Relaxed surfaces of Na3F2 (R-3m)

Miller indices refer to the conventional cell with roughly a = 3.4 Å, c = 25.6 Å. A slab's termination, or an adsorbate's site, needn't be the most stable one. Unless it was free, the lattice is the bulk crystal's, which may come from another functional.

A (0001) slab (4 F and 6 Na atoms), relaxed in r2SCAN:
10
Lattice="3.3123 0 0 -1.6562 2.8686 0 0 0 28.6966" pbc="T T F"
Na 0 0 7.408
F 1.656 0.956 8.749
Na 0 1.912 10.066
F 0 0 11.385
Na 1.656 0.956 12.725
Na 0 1.912 15.972
F 0 0 17.311
Na 1.656 0.956 18.63
F 0 1.912 19.947
Na 0 0 21.288

A (01-15) slab (12 F and 18 Na atoms), relaxed in r2SCAN:
30
Lattice="3.3123 0 0 1.6562 9.8042 0 0 0 28.0883" pbc="T T F"
Na 1.656 7.364 7.359
F 3.312 5.786 7.689
Na 1.656 4.198 7.857
Na 1.656 1.073 8.018
F 3.312 2.625 8.061
Na 3.312 6.055 9.951
F 1.656 4.429 10.166
Na 3.312 2.808 10.318
F 1.656 1.201 10.481
Na 1.656 9.406 10.604
Na 1.656 4.65 12.452
F 3.312 3.023 12.635
Na 1.656 1.411 12.794
F 1.656 9.616 12.974
Na 3.312 7.998 13.128
Na 3.312 3.229 14.96
F 1.656 1.611 15.115
Na 3.312 0.013 15.294
F 3.312 8.204 15.453
Na 1.656 6.577 15.636
Na 1.656 1.821 17.484
F 3.312 0.222 17.608
Na 3.312 8.42 17.77
F 1.656 6.798 17.922
Na 3.312 5.173 18.137
F 3.312 8.603 20.028
Na 3.312 0.351 20.071
Na 1.656 7.03 20.232
F 3.312 5.442 20.4
Na 1.656 3.863 20.729

A (0 1 -1 11) slab (12 F and 18 Na atoms), relaxed in r2SCAN:
30
Lattice="3.3123 0 0 1.6562 13.5608 0 0 0 25.583" pbc="T T F"
Na 3.312 3.927 7.414
F 1.656 5.361 7.935
Na 3.312 6.915 8.322
F 1.656 8.459 8.741
Na 3.312 10.066 9.005
Na 1.656 1.511 9.154
F 3.312 3.078 9.648
Na 1.656 4.659 10.101
F 3.312 6.23 10.533
Na 1.656 7.832 10.94
Na 1.656 12.826 11.029
F 1.656 0.853 11.442
Na 3.312 2.426 11.877
F 1.656 3.997 12.318
Na 3.312 5.594 12.747
Na 3.312 10.614 12.836
F 1.656 12.211 13.265
Na 1.656 0.222 13.706
F 3.312 1.794 14.141
Na 1.656 3.382 14.554
Na 1.656 8.376 14.643
F 3.312 9.978 15.05
Na 1.656 11.549 15.482
F 3.312 13.13 15.935
Na 3.312 1.136 16.429
Na 3.312 6.142 16.578
F 1.656 7.749 16.842
Na 3.312 9.293 17.261
F 1.656 10.847 17.648
Na 3.312 12.281 18.169

A (0 2 -2 13) slab (18 F and 27 Na atoms), relaxed in r2SCAN:
45
Lattice="3.3123 0 0 1.6562 21.156 0 0 0 24.134" pbc="T T F"
Na 3.312 4.861 7.36
Na 3.312 11.223 7.354
F 1.656 6.39 7.504
Na 3.312 8 7.481
F 1.656 9.596 7.503
Na 1.656 14.683 8.434
Na 1.656 21.025 8.51
F 3.312 16.217 8.662
Na 1.656 17.805 8.659
F 3.312 19.416 8.664
Na 1.656 3.085 9.705
F 3.312 4.708 9.738
Na 1.656 6.335 9.778
F 3.312 7.955 9.795
Na 1.656 9.598 9.779
Na 3.312 12.873 10.826
F 1.656 14.483 10.875
Na 3.312 16.107 10.934
F 1.656 17.738 10.977
Na 3.312 19.373 10.96
Na 3.312 1.42 12.034
F 1.656 3.06 12.041
Na 3.312 4.679 12.067
F 1.656 6.297 12.093
Na 3.312 7.938 12.1
Na 1.656 11.141 13.174
F 3.312 12.775 13.157
Na 1.656 14.407 13.2
F 3.312 16.031 13.259
Na 1.656 17.641 13.308
F 3.312 1.402 14.339
Na 1.656 3.023 14.356
F 3.312 4.65 14.396
Na 1.656 6.273 14.429
Na 3.312 20.915 14.355
F 1.656 11.098 15.47
Na 3.312 12.708 15.475
F 1.656 14.297 15.472
Na 3.312 9.488 15.624
Na 3.312 15.831 15.7
F 1.656 2.967 16.63
F 3.312 20.918 16.631
Na 3.312 1.358 16.653
Na 3.312 4.497 16.774
Na 1.656 19.291 16.78
